Relaxed structures from a DFT study of the aqueous cleavage of the Si-Si bond of SiH(OSiH3)(SiH3)-SiH3 (a cluster model of silicon's native oxide) by HF; 3 further explicit waters

They can include metastable forms and fragments. Learned potentials proposed many of the starting structures.

The reactants' complex (1 F, 17 H, 4 O and 4 Si atoms, singlet), relaxed in B3LYP-D4 in a continuum of water:
26
pbc="F F F"
Si 3.395 0.513 0.06
O 1.824 0.11 0.427
Si 1.076 -0.968 1.477
Si -0.603 -2.132 0.313
Si 0.235 0.245 3.305
F -2.15 1.863 -0.066
O -3.392 0.257 -1.969
O -0.018 1.546 -1.123
O -0.894 -0.073 -3.088
H 4.118 -0.693 -0.41
H 4.065 1.055 1.266
H 3.341 1.535 -1.007
H 2.112 -1.933 1.943
H -0.089 -2.616 -0.995
H -1.782 -1.262 0.076
H -1.026 -3.298 1.133
H 1.334 0.954 4.014
H -0.754 1.248 2.832
H -0.436 -0.68 4.257
H -3.097 0.865 -1.259
H -4.004 0.779 -2.51
H -1.211 1.732 -0.482
H 0.631 1.08 -0.553
H -0.225 0.917 -1.869
H -0.62 -0.998 -3
H -1.83 -0.047 -2.772

The products' complex (1 F, 17 H, 4 O and 4 Si atoms, singlet), relaxed in B3LYP-D4 in a continuum of water:
26
pbc="F F F"
Si -0.517 -0.509 1.774
O 0.14 -0.525 0.25
Si 0.435 0.436 -1.057
Si -0.257 2.664 -0.834
Si 3.252 1.221 1.876
F 2.078 0.476 -1.123
O -2.295 0.419 -1.285
O -0.23 -3.234 -0.716
O -2.559 -2.258 -1.835
H -0.316 0.821 2.392
H -1.964 -0.811 1.687
H 0.172 -1.554 2.562
H 0.085 -0.288 -2.292
H 0.904 3.555 -0.573
H -0.912 3.104 -2.092
H -1.216 2.793 0.292
H 2.101 2.08 1.513
H 4.336 1.382 0.879
H 3.752 1.622 3.215
H -2.445 -0.544 -1.452
H -2.845 0.627 -0.516
H 0.431 -3.533 -1.359
H 0.108 -2.381 -0.385
H 2.816 -0.195 1.926
H -3.303 -2.693 -1.391
H -1.75 -2.676 -1.452

An intermediate (1 F, 17 H, 4 O and 4 Si atoms, singlet), relaxed in B3LYP-D4 in a continuum of water:
26
pbc="F F F"
Si 1.253 0.764 -2.444
O 0.83 0.258 -0.938
Si 1.059 -1.547 -0.312
Si 2.235 -0.805 1.585
Si -1.27 -1.89 -0.286
F 1.309 -3.225 0.251
O -0.495 1.807 0.462
O -2.776 2.032 -0.773
O -1.029 0.728 2.773
H 0.581 -0.044 -3.496
H 0.838 2.183 -2.591
H 2.721 0.666 -2.655
H 1.811 -1.837 -1.566
H 1.677 -1.406 2.831
H 2.252 0.672 1.778
H 3.658 -1.25 1.508
H -1.637 -3.264 -0.733
H -1.801 -1.75 1.104
H -2.038 -0.93 -1.129
H -1.201 -0.224 2.685
H -0.677 1.38 1.363
H 0.096 1.133 -0.13
H -2.967 1.175 -1.19
H -2.737 2.664 -1.509
H -0.31 0.795 3.422
H -1.385 1.915 -0.011
